Relaxed crystal structures

NaNb2Te4 (P3m1), relaxed in vdW-DF3-opt2:
{"group": "P3m1", "cell": {"a": 3.722, "c": 15.681}, "sites": [["Na", "1a", 0, 0, 0], ["Nb", "1a", 0, 0, 0.2642], ["Nb", "1b", "1/3", "2/3", 0.7332], ["Te", "1c", "2/3", "1/3", 0.1487], ["Te", "1c", "2/3", "1/3", 0.3789], ["Te", "1c", "2/3", "1/3", 0.6186], ["Te", "1c", "2/3", "1/3", 0.849]]}

NbSb2 (C2/m), relaxed in vdW-DF3-opt2:
{"group": "C2/m", "cell": {"a": 10.317, "b": 3.648, "c": 8.373, "beta": 120.1}, "sites": [["Nb", "4i", 0.1519, 0, 0.19], ["Sb", "4i", 0.4056, 0, 0.1127], ["Sb", "4i", 0.1486, 0, 0.5359]]}

Nb5Sb4 (I4/m), relaxed in vdW-DF3-opt2:
{"group": "I4/m", "cell": {"a": 10.348, "c": 3.549}, "sites": [["Nb", "2a", 0, 0, 0], ["Nb", "8h", 0.3121, 0.3724, 0], ["Sb", "8h", 0.0533, 0.2945, 0]]}

Hf2NbTe2 (I4/mmm), relaxed in vdW-DF3-opt2:
{"group": "I4/mmm", "cell": {"a": 3.64, "c": 17.831}, "sites": [["Nb", "2a", 0, 0, 0], ["Hf", "4e", 0, 0, 0.4119], ["Te", "4e", 0, 0, 0.1675]]}

NbSiTe (P4/nmm), relaxed in vdW-DF3-opt2:
{"group": "P4/nmm", "origin": 2, "cell": {"a": 3.537, "c": 9.982}, "sites": [["Si", "2a", 0.75, 0.25, 0], ["Nb", "2c", 0.25, 0.25, 0.1976], ["Te", "2c", 0.25, 0.25, 0.6589]]}

BaNbTe3 (P63/mmc), relaxed in vdW-DF3-opt2:
{"group": "P6_3/mmc", "cell": {"a": 7.707, "c": 6.132}, "sites": [["Nb", "2a", 0, 0, 0], ["Ba", "2d", "1/3", "2/3", 0.75], ["Te", "6h", 0.1778, 0.3556, 0.25]]}

InNbTe2 (P-6m2), relaxed in vdW-DF3-opt2:
{"group": "P-6m2", "cell": {"a": 3.621, "c": 10.115}, "sites": [["In", "1a", 0, 0, 0], ["Nb", "1d", "1/3", "2/3", 0.5], ["Te", "2g", 0, 0, 0.3183]]}

Nb2BTe2 (P-3m1), relaxed in optB88-vdW:
{"group": "P-3m1", "cell": {"a": 3.485, "c": 9.894}, "sites": [["B", "1a", 0, 0, 0], ["Nb", "2d", "1/3", "2/3", 0.1206], ["Te", "2d", "2/3", "1/3", 0.323]]}

CsNb2Te4 (Pmm2), relaxed in vdW-DF3-opt2:
{"group": "Pmm2", "cell": {"a": 3.774, "b": 9.635, "c": 6.375}, "sites": [["Cs", "1a", 0, 0, 0.6667], ["Nb", "1b", 0, 0.5, 0.3593], ["Nb", "1d", 0.5, 0.5, 0.8878], ["Te", "2g", 0, 0.3063, 0.0393], ["Te", "2h", 0.5, 0.3193, 0.5385]]}

TlNbTe2 (P-6m2), relaxed in optB88-vdW:
{"group": "P-6m2", "cell": {"a": 3.686, "c": 10.396}, "sites": [["Tl", "1a", 0, 0, 0], ["Nb", "1d", "1/3", "2/3", 0.5], ["Te", "2g", 0, 0, 0.3239]]}

TlNbTe2 (R3m), relaxed in vdW-DF3-opt2:
{"group": "R3m", "cell": {"a": 3.722, "c": 27.363}, "sites": [["Nb", "3a", 0, 0, 0], ["Tl", "3a", 0, 0, 0.1625], ["Te", "3a", 0, 0, 0.6004], ["Te", "3a", 0, 0, 0.7323]]}

CsTaNbTe4 (Pmm2), relaxed in vdW-DF3-opt2:
{"group": "Pmm2", "cell": {"a": 3.767, "b": 9.626, "c": 6.379}, "sites": [["Cs", "1a", 0, 0, 0.6667], ["Ta", "1b", 0, 0.5, 0.3599], ["Nb", "1d", 0.5, 0.5, 0.8942], ["Te", "2g", 0, 0.305, 0.0435], ["Te", "2h", 0.5, 0.3205, 0.5424]]}

HfNbTe (P4/nmm), relaxed in optB88-vdW:
{"group": "P4/nmm", "origin": 2, "cell": {"a": 3.606, "c": 10.813}, "sites": [["Nb", "2c", 0.25, 0.25, 0.0681], ["Hf", "2c", 0.25, 0.25, 0.7817], ["Te", "2c", 0.25, 0.25, 0.3532]]}

HfNbTe (P4/nmm), no spin, relaxed in vdW-DF3-opt2:
{"group": "P4/nmm", "origin": 2, "cell": {"a": 3.586, "c": 10.62}, "sites": [["Nb", "2c", 0.25, 0.25, 0.069], ["Hf", "2c", 0.25, 0.25, 0.7784], ["Te", "2c", 0.25, 0.25, 0.3576]]}

NbAs (I41md), relaxed in vdW-DF3-opt2:
{"group": "I4_1md", "cell": {"a": 3.459, "c": 11.679}, "sites": [["Nb", "4a", 0, 0, 0], ["As", "4a", 0, 0, 0.4183]]}
